Relaxed structures from a DFT study of an adatom of Li on free-standing monolayer InSe

They can include metastable forms and reference structures, such as a clean host or a free molecule. Learned potentials proposed many of the starting structures, and made any amorphous part.

A slab (In72LiSe72, charge +1), relaxed in r2SCAN+rVV10:
145
Lattice="24.0428 0 0 -12.0214 20.8217 0 0 0 21" pbc="T T F"
Se 0.018 2.324 7.199
Se 20.019 2.324 7.199
Se -2.003 5.822 7.226
Se -9.984 19.646 7.227
Se 5.978 19.646 7.226
Se 10.018 19.644 7.201
Se 4.02 2.316 7.276
Se 8.018 2.314 7.291
Se 12.018 2.314 7.291
Se 16.017 2.316 7.275
Se 2.012 5.793 7.276
Se 6.016 5.787 7.291
Se 10.018 5.785 7.297
Se 14.02 5.787 7.291
Se 18.024 5.793 7.275
Se -4.01 9.268 7.276
Se 0.003 9.268 7.276
Se 4.01 9.257 7.291
Se 8.015 9.254 7.297
Se 12.021 9.254 7.297
Se 16.026 9.257 7.291
Se -6.009 12.725 7.288
Se -2.003 12.729 7.286
Se 2.003 12.725 7.288
Se 6.01 12.721 7.292
Se 10.018 12.719 7.292
Se 14.026 12.721 7.291
Se -8.004 16.186 7.277
Se -4.003 16.193 7.286
Se -0.003 16.193 7.286
Se 3.997 16.186 7.278
Se 8.011 16.183 7.276
Se 12.025 16.183 7.276
Se -5.997 19.661 7.277
Se -2.003 19.664 7.288
Se 1.991 19.661 7.277
In -2.003 3.487 8.423
In -12.006 20.814 8.423
In 8 20.814 8.423
In 2.005 3.471 8.512
In 18.032 3.471 8.511
In -4.008 6.955 8.533
In 0.001 6.955 8.533
In -10.007 17.343 8.534
In 6 17.344 8.535
In 10.018 17.35 8.513
In -8.001 20.816 8.534
In 3.995 20.816 8.533
In 8.02 0 8.564
In 12.017 0 8.564
In 6.022 3.476 8.564
In 10.018 3.473 8.571
In 14.014 3.476 8.563
In 4.018 6.947 8.564
In 8.018 6.943 8.574
In 12.018 6.943 8.574
In 16.019 6.947 8.563
In -6.013 10.416 8.563
In -2.003 10.418 8.556
In 2.006 10.416 8.564
In 6.013 10.41 8.571
In 10.018 10.407 8.574
In 14.023 10.41 8.571
In -8.011 13.877 8.564
In -4.006 13.882 8.565
In -0.001 13.882 8.565
In 4.005 13.877 8.565
In 8.014 13.87 8.565
In 12.022 13.869 8.564
In -6.004 17.348 8.557
In 1.998 17.348 8.557
In -2.003 17.351 8.565
In -2.003 3.528 11.197
In -11.97 20.793 11.197
In 7.963 20.793 11.197
In 8.018 0 11.349
In 12.018 0 11.349
In 2.071 3.51 11.303
In 14.009 3.477 11.35
In 17.965 3.51 11.302
In -4.012 6.955 11.319
In 0.004 6.955 11.319
In 16.016 6.951 11.35
In -6.012 10.415 11.349
In -2.003 10.416 11.342
In 2.005 10.415 11.349
In -8.011 13.878 11.349
In 4.005 13.878 11.35
In -10.007 17.341 11.32
In -6.006 17.349 11.342
In 1.999 17.349 11.343
In 6.001 17.341 11.32
In 10.018 17.273 11.304
In -7.999 20.818 11.32
In 3.993 20.818 11.319
In 6.027 3.477 11.35
In 10.018 3.473 11.357
In 8.018 6.943 11.36
In 12.018 6.943 11.36
In 4.02 6.951 11.35
In 6.013 10.41 11.358
In 10.018 10.407 11.36
In 14.023 10.41 11.357
In -4.006 13.882 11.35
In -0.001 13.882 11.35
In 8.012 13.865 11.351
In 12.024 13.865 11.351
In -2.003 17.351 11.35
Se -0.033 2.295 12.509
Se 20.069 2.295 12.508
Se 10.018 19.704 12.508
Se 4.002 2.307 12.611
Se 8.014 2.311 12.632
Se 12.023 2.311 12.632
Se 16.035 2.307 12.61
Se -2.004 5.763 12.576
Se 1.995 5.783 12.611
Se 6.009 5.783 12.633
Se 10.018 5.783 12.637
Se 14.027 5.783 12.633
Se 18.041 5.782 12.611
Se -4.004 9.247 12.617
Se -0.003 9.247 12.617
Se 4.004 9.255 12.632
Se 8.013 9.255 12.638
Se 12.023 9.255 12.638
Se 16.032 9.255 12.632
Se -6.01 12.725 12.629
Se -2.003 12.722 12.626
Se 2.003 12.725 12.629
Se 6.009 12.727 12.633
Se 10.018 12.727 12.634
Se 14.028 12.727 12.632
Se -8.019 16.201 12.617
Se -4.009 16.196 12.627
Se 0.002 16.196 12.627
Se 4.012 16.201 12.618
Se 8.011 16.204 12.613
Se 12.025 16.203 12.613
Se -10.036 19.676 12.577
Se -6.018 19.666 12.618
Se -2.003 19.665 12.629
Se 2.011 19.667 12.618
Se 6.029 19.676 12.577
Li 22.04 1.155 13.801

A slab (In72LiSe72, charge +1), relaxed in r2SCAN+rVV10:
145
Lattice="24.0428 0 0 -12.0214 20.8217 0 0 0 21" pbc="T T F"
Se 0.002 2.386 7.103
Se -9.955 19.631 7.104
Se 9.958 19.63 7.106
Se 4.022 2.322 7.201
Se 8.022 2.315 7.231
Se 12.022 2.313 7.237
Se 16.022 2.315 7.23
Se 20.024 2.321 7.198
Se -2.008 5.801 7.218
Se 2.011 5.802 7.218
Se 6.016 5.791 7.231
Se 10.02 5.786 7.237
Se 14.024 5.785 7.236
Se 18.029 5.79 7.229
Se -4.007 9.259 7.234
Se 0.001 9.263 7.228
Se 4.009 9.259 7.236
Se 8.014 9.255 7.238
Se 12.022 9.253 7.237
Se 16.03 9.255 7.236
Se -6.007 12.722 7.234
Se -2.002 12.726 7.234
Se 2.003 12.725 7.235
Se 6.008 12.722 7.235
Se 10.015 12.719 7.232
Se 14.029 12.719 7.23
Se -8.002 16.182 7.218
Se -3.999 16.191 7.227
Se 0.001 16.194 7.234
Se 4 16.191 7.228
Se 8.003 16.181 7.218
Se 12.022 16.179 7.197
Se -5.991 19.663 7.217
Se -1.998 19.665 7.235
Se 2 19.664 7.235
Se 5.994 19.662 7.217
In 0.002 0.002 8.174
In 4.016 0 8.446
In 20.029 0.001 8.445
In -2.006 3.476 8.445
In 2.009 3.478 8.446
In -10.015 17.346 8.445
In 10.016 17.344 8.445
In 8.027 0.004 8.506
In 12.022 0.002 8.514
In 16.018 0.003 8.505
In 6.025 3.479 8.496
In 10.024 3.475 8.512
In 14.021 3.474 8.511
In 18.021 3.478 8.494
In -4.015 6.95 8.505
In 8.021 6.944 8.513
In 12.022 6.941 8.515
In 16.024 6.944 8.511
In 0.001 6.953 8.492
In 4.017 6.95 8.507
In -6.011 10.411 8.514
In -2.003 10.415 8.51
In 2.005 10.415 8.511
In 6.013 10.411 8.515
In 10.019 10.405 8.513
In 14.025 10.405 8.512
In -8.01 13.87 8.506
In -4.004 13.88 8.51
In 0.001 13.882 8.512
In 4.005 13.88 8.511
In 8.011 13.87 8.507
In 12.023 13.868 8.495
In -6 17.347 8.492
In 6.001 17.346 8.493
In -2 17.351 8.51
In 2.001 17.351 8.51
In 0.001 0.003 10.927
In 4.044 0.036 11.237
In 20 0.036 11.236
In 2.055 3.486 11.236
In 21.992 3.483 11.235
In 10.031 17.301 11.236
In 14.011 17.303 11.235
In 8.022 0.004 11.292
In 12.022 0.001 11.3
In 16.022 0.004 11.291
In 6.04 3.487 11.283
In 10.026 3.474 11.298
In 14.019 3.474 11.298
In 18.005 3.487 11.281
In 0 6.946 11.275
In 4.015 6.946 11.293
In 8.021 6.945 11.299
In 12.022 6.941 11.301
In 16.023 6.946 11.297
In 20.03 6.946 11.291
In -6.01 10.411 11.3
In -2.002 10.413 11.295
In 2.003 10.413 11.296
In 6.012 10.411 11.302
In 10.018 10.404 11.299
In 14.026 10.403 11.298
In -8.012 13.874 11.292
In -4.005 13.882 11.295
In 0 13.882 11.297
In 4.006 13.881 11.296
In 8.014 13.874 11.293
In 12.023 13.85 11.282
In 6.007 17.35 11.276
In -6.006 17.35 11.275
In -2.002 17.351 11.295
In 2.003 17.351 11.296
Se 0.002 2.225 12.424
Se -10.095 19.71 12.422
Se 10.098 19.71 12.421
Se 4.013 2.316 12.547
Se 20.032 2.316 12.546
Se -1.996 5.76 12.547
Se 1.996 5.761 12.55
Se -8.031 16.214 12.547
Se 8.032 16.214 12.55
Se 12.022 16.19 12.549
Se -6.034 19.671 12.549
Se 6.036 19.671 12.549
Se 8.016 2.314 12.572
Se 12.023 2.313 12.578
Se 16.03 2.314 12.571
Se 6.012 5.784 12.573
Se 10.019 5.784 12.578
Se 14.026 5.784 12.577
Se 18.033 5.784 12.571
Se 0 9.244 12.569
Se -4.003 9.251 12.574
Se 4.005 9.251 12.575
Se 8.014 9.255 12.579
Se 12.023 9.255 12.578
Se 16.03 9.255 12.578
Se -6.012 12.73 12.574
Se -2.004 12.725 12.574
Se 2.005 12.725 12.574
Se 6.013 12.73 12.575
Se 10.019 12.725 12.571
Se 14.026 12.724 12.571
Se -4.016 16.2 12.568
Se 0 16.196 12.574
Se 4.017 16.201 12.568
Se -2.008 19.665 12.574
Se 2.01 19.665 12.574
Li 0 0.001 13.897

A slab (In72LiSe72, net moment 1 μB), relaxed in r2SCAN+rVV10:
145
Lattice="24.0428 0 0 -12.0214 20.8217 0 0 0 21" pbc="T T F"
Se 12.023 16.176 7.234
Se -9.995 19.678 7.231
Se 10.004 19.679 7.24
Se 4.019 2.33 7.308
Se 8.022 2.321 7.323
Se 12.023 2.318 7.326
Se 16.025 2.318 7.32
Se 20.03 2.327 7.3
Se 0.005 2.357 7.255
Se -2.002 5.799 7.301
Se 2.013 5.802 7.306
Se 6.017 5.79 7.325
Se 10.02 5.786 7.329
Se 14.024 5.785 7.322
Se 18.032 5.789 7.311
Se -4.002 9.257 7.305
Se 0.006 9.262 7.308
Se 4.012 9.258 7.319
Se 8.015 9.253 7.325
Se 12.021 9.251 7.321
Se 16.03 9.253 7.312
Se -5.997 12.718 7.296
Se -1.994 12.726 7.305
Se 2.005 12.725 7.313
Se 6.005 12.718 7.313
Se 10.012 12.714 7.309
Se 14.032 12.714 7.3
Se -7.978 16.179 7.254
Se -3.99 16.195 7.3
Se 0.004 16.197 7.313
Se 3.997 16.193 7.31
Se 7.981 16.176 7.26
Se -5.992 19.671 7.304
Se -1.996 19.67 7.319
Se 2.004 19.669 7.32
Se 6 19.667 7.306
In 0.008 0.023 8.456
In 4.014 0.004 8.542
In 20.034 0.006 8.543
In 12.025 13.879 8.542
In -10 17.346 8.454
In 10.004 17.343 8.457
In 8.029 0.009 8.594
In 12.025 0.005 8.6
In 16.022 0.007 8.593
In -2.002 3.486 8.56
In 2.008 3.489 8.565
In 6.023 3.48 8.598
In 10.024 3.475 8.605
In 14.024 3.475 8.6
In 18.026 3.48 8.588
In -4.007 6.948 8.583
In 4.014 6.949 8.596
In 8.019 6.942 8.606
In 12.024 6.939 8.602
In 16.029 6.942 8.592
In 0.004 6.951 8.581
In -6.005 10.409 8.581
In -1.999 10.414 8.582
In 2.006 10.414 8.592
In 6.012 10.409 8.599
In 10.019 10.402 8.598
In 14.029 10.402 8.588
In -8 13.875 8.557
In -3.997 13.881 8.575
In 0.003 13.883 8.588
In 4.004 13.88 8.589
In 8.006 13.877 8.571
In -5.995 17.349 8.56
In 6.001 17.348 8.568
In -1.995 17.354 8.589
In 2.001 17.355 8.593
In 0.009 0.068 11.234
In -9.961 17.324 11.232
In 9.967 17.322 11.235
In 4.081 0.042 11.337
In 19.97 0.044 11.338
In -2.004 3.486 11.349
In 12.026 13.805 11.337
In -8 13.873 11.345
In -5.992 17.351 11.349
In 8.035 0.008 11.383
In 12.026 0.005 11.388
In 16.017 0.007 11.382
In 2.012 3.491 11.354
In 6.027 3.485 11.387
In 10.025 3.475 11.393
In 14.025 3.476 11.388
In 18.024 3.486 11.376
In -4.005 6.948 11.37
In 0.004 6.95 11.369
In 4.013 6.949 11.384
In 8.019 6.943 11.394
In 12.025 6.94 11.391
In 16.031 6.943 11.38
In -6.004 10.41 11.368
In -2 10.415 11.37
In 2.005 10.414 11.379
In 6.012 10.412 11.387
In 10.017 10.398 11.387
In 14.033 10.398 11.377
In -3.999 13.881 11.363
In 0.003 13.883 11.375
In 4.005 13.881 11.376
In 8.008 13.876 11.36
In -1.997 17.353 11.376
In 2.002 17.354 11.38
In 6 17.351 11.357
Se 12.025 16.232 12.545
Se -10.041 19.65 12.547
Se 10.054 19.653 12.541
Se 0.004 2.303 12.614
Se 4.001 2.317 12.646
Se 20.046 2.32 12.643
Se -1.999 5.782 12.641
Se 2.003 5.784 12.649
Se -4.003 9.258 12.648
Se -6.009 12.731 12.639
Se -2.003 12.727 12.648
Se 10.019 12.735 12.648
Se 14.036 12.733 12.642
Se -8.024 16.204 12.608
Se -4.01 16.196 12.643
Se 8.033 16.209 12.62
Se -6.009 19.659 12.644
Se 6.018 19.661 12.647
Se 8.017 2.315 12.667
Se 12.026 2.315 12.668
Se 16.035 2.317 12.659
Se 6.01 5.789 12.668
Se 10.022 5.788 12.671
Se 14.032 5.788 12.665
Se 18.039 5.791 12.656
Se 0 9.256 12.652
Se 4.007 9.26 12.662
Se 8.015 9.259 12.67
Se 12.028 9.259 12.663
Se 16.038 9.259 12.655
Se 2.005 12.728 12.656
Se 6.017 12.734 12.654
Se 0.002 16.195 12.656
Se 4.015 16.199 12.65
Se -1.999 19.662 12.662
Se 2.008 19.664 12.664
Li 12.027 18.513 13.769

A slab (In72LiSe72, net moment 1 μB), relaxed in r2SCAN+rVV10:
145
Lattice="24.0428 0 0 -12.0214 20.8217 0 0 0 21" pbc="T T F"
Se -9.837 19.561 7.056
Se 0 2.379 7.249
Se 4.008 2.337 7.334
Se -7.976 16.148 7.311
Se 12.003 16.182 7.335
Se 9.967 19.637 7.254
Se -5.95 19.657 7.311
Se 8.029 2.318 7.364
Se 12.035 2.313 7.395
Se 16.042 2.314 7.413
Se 20.051 2.305 7.443
Se -2.003 5.774 7.412
Se 2.007 5.79 7.401
Se 6.017 5.794 7.369
Se 10.026 5.786 7.385
Se 14.034 5.78 7.4
Se 18.04 5.774 7.412
Se -4 9.24 7.401
Se 12.025 9.248 7.385
Se 16.037 9.244 7.395
Se 0.003 9.253 7.393
Se 4.008 9.259 7.385
Se 8.015 9.255 7.386
Se -5.996 12.702 7.374
Se -1.992 12.715 7.386
Se 2.009 12.723 7.394
Se 6.009 12.724 7.386
Se 10.013 12.715 7.37
Se 14.03 12.712 7.365
Se -3.978 16.179 7.352
Se 0.016 16.192 7.387
Se 4.012 16.195 7.394
Se 8.012 16.192 7.401
Se -1.975 19.665 7.375
Se 2.021 19.668 7.403
Se 6.025 19.673 7.415
In -11.882 20.749 8.303
In -9.988 17.364 8.512
In -8.01 20.791 8.511
In 8.033 -0.002 8.632
In 1.979 3.444 8.618
In 6.016 3.471 8.624
In -8.002 13.868 8.632
In -4 13.876 8.646
In 12.024 13.877 8.625
In -5.996 17.345 8.589
In -1.994 17.35 8.647
In 10.031 17.388 8.619
In 12.035 -0.001 8.67
In 16.045 -0.002 8.686
In -1.949 3.431 8.677
In 10.024 3.471 8.656
In 14.034 3.469 8.679
In 18.041 3.467 8.697
In -3.997 6.93 8.685
In -0.004 6.941 8.671
In 4.018 6.945 8.658
In 8.018 6.94 8.656
In 12.027 6.939 8.666
In 16.036 6.936 8.678
In -6.002 10.402 8.669
In -1.999 10.406 8.671
In 2.005 10.409 8.667
In 6.011 10.412 8.662
In 10.022 10.409 8.656
In 14.029 10.407 8.656
In 0.005 13.88 8.664
In 4.011 13.883 8.668
In 8.018 13.873 8.658
In 2.011 17.352 8.671
In 6.011 17.358 8.671
In 8.081 20.798 8.682
In 23.612 0.252 11.025
In 3.956 0.027 11.301
In 13.977 17.383 11.303
In 7.985 0.004 11.417
In 2.011 3.465 11.418
In 6.024 3.48 11.409
In 10.018 3.47 11.441
In 4.013 6.949 11.44
In 8.016 6.941 11.441
In 6.008 10.414 11.447
In 10.019 10.41 11.441
In 14.027 10.413 11.441
In -8.03 13.906 11.417
In -4.016 13.892 11.431
In -0.006 13.886 11.448
In 8.011 13.874 11.441
In 12.02 13.867 11.41
In 10.027 17.349 11.419
In -6.029 17.363 11.373
In -2.016 17.355 11.432
In 12.007 -0.001 11.454
In 16.021 0 11.47
In 20.042 0.008 11.473
In 14.022 3.47 11.464
In 18.016 3.481 11.48
In 22.038 3.456 11.469
In -4.009 6.948 11.47
In -0.008 6.944 11.454
In 12.022 6.941 11.451
In 16.028 6.945 11.464
In -6.016 10.425 11.453
In -2.006 10.417 11.456
In 2.001 10.412 11.453
In 4.005 13.884 11.453
In 1.999 17.352 11.457
In 6.003 17.357 11.455
Se -10.238 19.793 12.383
Se -8.067 16.257 12.635
Se -6.092 19.682 12.634
Se 4.015 2.291 12.655
Se 8.004 2.312 12.703
Se 12.012 2.313 12.73
Se 20.031 2.317 12.749
Se -2.005 5.788 12.741
Se 2.01 5.774 12.7
Se 6.012 5.777 12.711
Se 10.016 5.782 12.72
Se 14.021 5.787 12.735
Se -4.014 9.271 12.735
Se -0.002 9.258 12.733
Se 4.008 9.256 12.727
Se 8.015 9.254 12.717
Se 12.023 9.259 12.72
Se 16.025 9.264 12.729
Se -2.017 12.738 12.72
Se 1.998 12.728 12.726
Se 6.011 12.725 12.727
Se 10.026 12.728 12.712
Se 14.023 12.736 12.703
Se -6.03 12.755 12.708
Se -4.042 16.216 12.689
Se -0.017 16.201 12.721
Se 4.003 16.195 12.734
Se 8.027 16.196 12.703
Se 12.046 16.2 12.657
Se -2.039 19.668 12.708
Se 1.986 19.664 12.736
Se 6.004 19.663 12.745
Se 0.032 2.348 12.794
Se 16.019 2.313 12.752
Se 18.029 5.794 12.752
Se 10.007 19.624 12.789
Li -11.979 20.801 13.944

A slab (In72LiSe72, net moment 1 μB), relaxed in r2SCAN+rVV10:
145
Lattice="24.0428 0 0 -12.0214 20.8217 0 0 0 21" pbc="T T F"
Se 0.016 2.328 7.24
Se 20.016 2.329 7.242
Se 10.017 19.648 7.244
Se 4.02 2.317 7.314
Se 8.017 2.317 7.328
Se 12.017 2.318 7.329
Se 16.014 2.317 7.316
Se -2.005 5.828 7.269
Se 2.01 5.798 7.315
Se 6.014 5.789 7.33
Se 10.017 5.788 7.333
Se 14.02 5.789 7.332
Se 18.023 5.798 7.318
Se -4.012 9.27 7.317
Se 0.002 9.27 7.316
Se 4.008 9.259 7.327
Se 8.015 9.256 7.333
Se 12.02 9.256 7.334
Se 16.025 9.259 7.33
Se -6.011 12.726 7.324
Se -2.005 12.73 7.321
Se 2.001 12.727 7.322
Se 6.009 12.723 7.327
Se 10.018 12.721 7.33
Se 14.025 12.723 7.329
Se -8.005 16.187 7.314
Se -4.004 16.194 7.319
Se -0.006 16.194 7.319
Se 3.996 16.188 7.312
Se 8.009 16.185 7.315
Se 12.026 16.185 7.316
Se -9.983 19.648 7.265
Se 5.974 19.648 7.264
Se -5.998 19.663 7.314
Se -2.005 19.666 7.322
Se 1.989 19.664 7.313
In -2.004 3.491 8.465
In -12.005 20.818 8.462
In 7.995 20.817 8.462
In 8.019 0.003 8.6
In 12.014 0.002 8.6
In 2.004 3.475 8.552
In 6.02 3.478 8.602
In 10.017 3.475 8.608
In 14.013 3.478 8.603
In 18.029 3.475 8.554
In 4.015 6.95 8.602
In 8.017 6.945 8.61
In 12.017 6.945 8.611
In -4.009 6.957 8.579
In 0 6.957 8.577
In 16.018 6.95 8.605
In -6.015 10.418 8.603
In -2.005 10.42 8.595
In 2.005 10.418 8.6
In 6.011 10.411 8.606
In 10.017 10.409 8.61
In 14.023 10.412 8.609
In -8.012 13.879 8.6
In -4.008 13.884 8.599
In -0.002 13.884 8.598
In 4.003 13.879 8.598
In 8.012 13.872 8.601
In 12.022 13.872 8.603
In -10.006 17.347 8.573
In -6.005 17.35 8.592
In 1.995 17.35 8.591
In 5.997 17.347 8.571
In -2.005 17.352 8.598
In 10.017 17.353 8.551
In -8.001 20.818 8.573
In 3.993 20.818 8.573
In -2.005 3.537 11.244
In -11.965 20.793 11.239
In 7.957 20.792 11.24
In 2.072 3.512 11.347
In 17.962 3.512 11.349
In 10.016 17.271 11.344
In 4.022 -0.001 11.361
In 8.018 0.002 11.387
In 12.016 0.002 11.387
In 16.011 -0.001 11.361
In 6.027 3.478 11.391
In 10.017 3.475 11.397
In 14.007 3.478 11.392
In 8.017 6.945 11.398
In 12.017 6.945 11.399
In -4.011 6.955 11.367
In 0.002 6.956 11.366
In 4.018 6.954 11.391
In 16.017 6.954 11.394
In -6.013 10.417 11.39
In -2.005 10.417 11.382
In 2.003 10.417 11.388
In 6.01 10.412 11.395
In 10.017 10.409 11.398
In 14.023 10.412 11.397
In -8.012 13.88 11.388
In -4.007 13.883 11.387
In -0.002 13.883 11.385
In 4.003 13.88 11.385
In 8.008 13.866 11.39
In 12.025 13.867 11.391
In -10.009 17.343 11.361
In 1.997 17.35 11.378
In 5.999 17.342 11.36
In -6.006 17.351 11.379
In -2.005 17.352 11.385
Se 10.018 19.7 12.548
Se -0.031 2.296 12.553
Se 20.065 2.296 12.555
Se -2.004 5.766 12.63
Se -10.032 19.676 12.622
Se 6.021 19.674 12.621
Se 4.005 2.308 12.654
Se 8.014 2.311 12.672
Se 12.019 2.311 12.672
Se 16.029 2.307 12.655
Se 1.996 5.786 12.655
Se 6.009 5.786 12.672
Se 10.017 5.785 12.677
Se 14.025 5.786 12.673
Se 18.039 5.786 12.658
Se -4.006 9.251 12.66
Se -0.003 9.252 12.658
Se 4.002 9.259 12.671
Se 8.012 9.258 12.675
Se 12.021 9.258 12.676
Se 16.031 9.259 12.674
Se -6.01 12.728 12.667
Se -2.005 12.725 12.663
Se 2.001 12.728 12.665
Se 6.005 12.728 12.67
Se 10.016 12.729 12.67
Se 14.028 12.729 12.672
Se -8.018 16.202 12.656
Se -4.009 16.197 12.662
Se 0 16.197 12.661
Se 4.009 16.201 12.654
Se 8.008 16.202 12.654
Se 12.024 16.203 12.654
Se -6.016 19.667 12.656
Se -2.004 19.664 12.666
Se 2.008 19.666 12.655
Li 22.039 1.151 13.76

A slab (In72LiSe72, net moment 1 μB), relaxed in r2SCAN+rVV10:
145
Lattice="24.0428 0 0 -12.0214 20.8217 0 0 0 21" pbc="T T F"
Se 0.016 2.323 7.231
Se 20.021 2.323 7.231
Se 10.018 19.646 7.233
Se 4.022 2.315 7.301
Se 8.018 2.313 7.313
Se 12.018 2.313 7.313
Se 16.015 2.314 7.301
Se -2.003 5.82 7.258
Se 2.012 5.796 7.301
Se 6.016 5.787 7.313
Se 10.018 5.785 7.317
Se 14.02 5.787 7.312
Se 18.025 5.796 7.3
Se -4.009 9.269 7.301
Se 0.003 9.269 7.302
Se 4.009 9.258 7.314
Se 8.015 9.254 7.318
Se 12.021 9.254 7.317
Se 16.027 9.258 7.313
Se -6.009 12.726 7.312
Se -2.003 12.73 7.31
Se 2.002 12.726 7.313
Se 6.009 12.722 7.314
Se 10.018 12.719 7.314
Se 14.027 12.722 7.313
Se -8.003 16.186 7.303
Se -4.003 16.193 7.311
Se -0.004 16.192 7.311
Se 3.996 16.186 7.303
Se 8.008 16.182 7.301
Se 12.028 16.182 7.3
Se -9.985 19.646 7.257
Se 5.979 19.646 7.257
Se -5.997 19.66 7.302
Se -2.003 19.663 7.313
Se 1.99 19.66 7.302
In -2.003 3.485 8.46
In 2.006 3.471 8.536
In 18.031 3.471 8.536
In 10.018 17.349 8.538
In -12.007 20.814 8.458
In 8 20.814 8.459
In 8.02 0 8.588
In 12.017 0 8.588
In 6.022 3.476 8.587
In 10.018 3.472 8.592
In 14.014 3.476 8.586
In 4.017 6.948 8.587
In 8.018 6.943 8.594
In 12.018 6.943 8.593
In 16.019 6.948 8.585
In -4.008 6.955 8.56
In 0.001 6.955 8.561
In -6.013 10.416 8.587
In -2.003 10.419 8.582
In 2.006 10.416 8.588
In 6.012 10.411 8.593
In 10.018 10.407 8.594
In 14.024 10.41 8.592
In -8.011 13.877 8.588
In -4.006 13.882 8.589
In -0.001 13.882 8.59
In 4.004 13.877 8.589
In 8.013 13.87 8.588
In 12.023 13.87 8.587
In -10.006 17.343 8.561
In -6.004 17.348 8.582
In 1.997 17.348 8.583
In 6 17.343 8.562
In -2.003 17.35 8.59
In -8.001 20.816 8.561
In 3.994 20.816 8.561
In -2.003 3.527 11.238
In -11.971 20.793 11.236
In 7.964 20.794 11.237
In 2.073 3.51 11.332
In 17.964 3.51 11.331
In -4.012 6.956 11.348
In 0.004 6.956 11.349
In -10.006 17.34 11.35
In 10.019 17.271 11.333
In -7.998 20.818 11.349
In 3.992 20.818 11.35
In 8.019 0 11.375
In 12.018 -0.001 11.375
In 6.029 3.476 11.375
In 10.018 3.472 11.38
In 14.007 3.476 11.375
In 8.018 6.943 11.382
In 12.018 6.943 11.381
In 4.021 6.953 11.375
In 16.015 6.953 11.374
In -6.012 10.415 11.375
In -2.003 10.417 11.37
In 2.005 10.415 11.376
In 6.012 10.41 11.381
In 10.018 10.407 11.382
In 14.024 10.41 11.38
In -8.011 13.878 11.375
In -4.006 13.882 11.377
In -0.001 13.882 11.377
In 4.004 13.878 11.376
In 8.01 13.864 11.377
In 12.026 13.863 11.376
In -6.005 17.349 11.37
In 1.999 17.349 11.37
In 6 17.341 11.351
In -2.003 17.35 11.377
Se -0.026 2.298 12.549
Se 20.062 2.298 12.549
Se 10.018 19.696 12.547
Se 4.007 2.308 12.638
Se 16.03 2.308 12.638
Se -2.004 5.767 12.609
Se 1.998 5.786 12.639
Se 18.038 5.786 12.638
Se -4.005 9.25 12.645
Se -0.002 9.25 12.645
Se -8.016 16.199 12.645
Se 4.01 16.199 12.646
Se 8.01 16.199 12.641
Se 12.027 16.198 12.64
Se -10.031 19.673 12.609
Se -6.015 19.665 12.645
Se 2.008 19.666 12.646
Se 6.025 19.674 12.61
Se 8.016 2.31 12.657
Se 12.021 2.31 12.657
Se 6.011 5.784 12.656
Se 10.018 5.783 12.659
Se 14.025 5.784 12.655
Se 4.005 9.257 12.658
Se 8.014 9.255 12.659
Se 12.022 9.255 12.659
Se 16.031 9.257 12.657
Se -6.009 12.725 12.654
Se -2.004 12.724 12.653
Se 2.002 12.725 12.655
Se 6.007 12.725 12.658
Se 10.018 12.725 12.656
Se 14.029 12.725 12.657
Se -4.008 16.195 12.653
Se 0.001 16.195 12.654
Se -2.003 19.664 12.655
Li 22.04 1.155 13.769
